Relaxed structures from a DFT study of N on O's site in amorphous In-Zn oxide (In:Zn = 2:1)

They can include metastable forms and reference structures, such as a clean host or a free molecule. Learned potentials proposed many of the starting structures, and made any amorphous part.

A periodic cell (In48NO95Zn24, charge -1), relaxed in HSE06:
168
Lattice="13.0123 0 0 0 13.0123 0 0 0 13.0123" pbc="T T T"
O 3.755 1.565 0.628
O 10.787 6.552 0.659
In 3.38 12.416 0.657
In 9.178 2.763 0.906
O 2.76 7.919 0.941
In 4.242 9.363 0.851
O 7.755 11.058 0.933
Zn 5.789 4.868 0.98
O 0.916 5.614 1.091
O 7.22 6.229 1.152
Zn 9.7 11.017 1.184
Zn 7.029 13.003 1.337
O 0.824 2.339 1.423
Zn 1.257 9.311 1.383
O 0.09 12.083 1.449
In 12.149 0.991 1.558
In 7.458 8.924 1.61
O 11.146 2.876 1.681
O 3.999 5.517 1.672
O 2.765 10.585 1.742
N 5.242 12.482 2.074
In 12.925 4.096 2.164
O 10.404 12.663 2.17
O 8.086 1.333 2.258
O 10.772 9.783 2.307
O 5.621 3.198 2.371
In 11.18 7.531 2.386
O 8.641 4.008 2.537
In 4.532 1.343 2.644
In 2.226 6.722 2.622
O 0.373 7.969 2.566
O 5.448 9.078 2.562
O 2.617 0.265 2.752
O 8.857 7.832 2.852
In 11.995 11.449 3.037
In 7.991 5.932 3.109
Zn 5.853 11.041 3.172
Zn 7.273 2.751 3.333
O 11.518 5.374 3.303
Zn 10.425 3.751 3.417
In 4.43 4.454 3.546
Zn 9.342 0.56 3.591
O 7.643 10.267 3.654
In 2.688 11.466 3.71
O 12.527 0.6 3.758
In 1.451 1.502 3.912
O 0.496 3.322 4.009
O 0.81 10.595 3.987
O 2.641 5.335 4.104
O 6.157 5.589 4.051
In 9.658 9.48 4.107
O 3.715 2.47 4.262
O 2.676 7.97 4.35
Zn 4.529 8.719 4.27
O 11.223 8.046 4.447
O 10.105 2.242 4.605
In 0.473 8.414 4.61
O 4.342 10.665 4.678
O 11.205 10.981 4.893
O 8.918 5.598 4.993
O 7.03 2.597 5.228
Zn 0.966 4.671 5.197
O 8.591 12.605 5.168
Zn 11.779 1.516 5.414
O 1.756 0.009 5.459
In 11.013 6.219 5.47
Zn 7.481 10.879 5.465
O 0.15 6.513 5.638
O 5.135 7.577 5.84
In 0.136 11.535 5.808
O 5.514 0.146 5.885
In 3.302 6.435 5.89
In 4.915 2.272 5.986
In 8.976 3.642 5.978
In 6.521 5.823 6.077
O 9.058 9.799 6.071
O 4.687 4.62 6.295
O 10.928 4.381 6.411
O 0.535 9.417 6.389
In 7.462 0.786 6.539
Zn 4.825 11.49 6.465
In 10.033 11.747 6.552
O 0.122 2.305 6.71
O 1.981 5.008 6.762
O 11.765 12.935 6.763
O 6.585 10.472 7.137
In 1.506 0.826 7.419
O 8.877 2.139 7.367
O 7.669 4.695 7.368
O 10.828 7.421 7.438
O 3.254 2.027 7.549
Zn 0.893 6.529 7.527
O 7.429 7.409 7.539
Zn 12.064 8.958 7.544
O 2.675 7.56 7.622
In 5.576 8.684 7.585
Zn 3.253 4.004 7.743
In 9.155 8.604 7.705
O 1.063 11.577 7.721
O 5.965 1.938 7.773
O 4.041 10.248 7.768
In 12.055 3.588 7.883
In 2.031 9.629 7.897
O 8.566 12.509 7.93
O 11.037 10.495 8.006
Zn 7.207 3.152 8.525
O 0.006 5.214 8.747
O 0.255 8.07 8.845
In 12.221 11.992 8.83
In 4.572 1.049 9.05
Zn 9.519 1.344 8.968
In 7.839 5.981 9.113
In 7.481 11.149 9.087
O 5.202 7.506 9.201
O 0.489 0.703 9.273
O 3.171 12.549 9.345
O 3.105 4.959 9.438
O 9.834 5.601 9.513
In 11.581 6.691 9.503
O 8.741 9.454 9.506
O 11.034 2.905 9.574
O 5.89 12.507 9.608
In 3.22 7.142 9.701
O 10.763 0.162 9.899
O 6.55 4.508 9.883
O 7.976 2.088 10.023
O 2.612 9.308 9.97
In 4.195 10.871 9.991
O 6.043 9.934 10.336
O 0.226 11.138 10.503
Zn 1.673 12.638 10.476
In 1.167 4.754 10.561
In 12.236 1.611 10.666
O 4.426 2.26 10.672
Zn 7.158 0.583 10.827
Zn 10.46 4.321 10.845
O 11.462 8.281 10.846
In 0.579 8.895 10.822
In 4.649 4.353 10.851
O 7.809 6.909 10.994
O 8.178 11.779 11.044
In 6.049 7.909 11.117
O 0.745 2.828 11.191
O 12.161 5.319 11.233
O 1.631 6.822 11.168
Zn 7.609 3.522 11.338
In 9.778 9.359 11.326
O 4.491 6.49 11.552
In 9.873 12.829 11.792
O 2.785 4.203 12.087
In 6.473 11.08 12.21
O 1.807 0.04 12.342
O 9.138 4.331 12.314
O 4.262 10.982 12.294
O 11.835 0.57 12.436
Zn 5.227 1.869 12.435
O 10.635 10.986 12.402
O 6.252 0.222 12.494
O 8.881 1.427 12.464
O 6.003 3.687 12.482
In 12.801 11.55 12.528
In 2.02 2.255 12.723
O 0.43 9.569 12.745
In 8.825 6.442 12.804
In 2.889 6.099 12.888
Zn 12.447 6.138 12.889
O 6.056 8.981 12.932
O 8.849 8.565 12.983
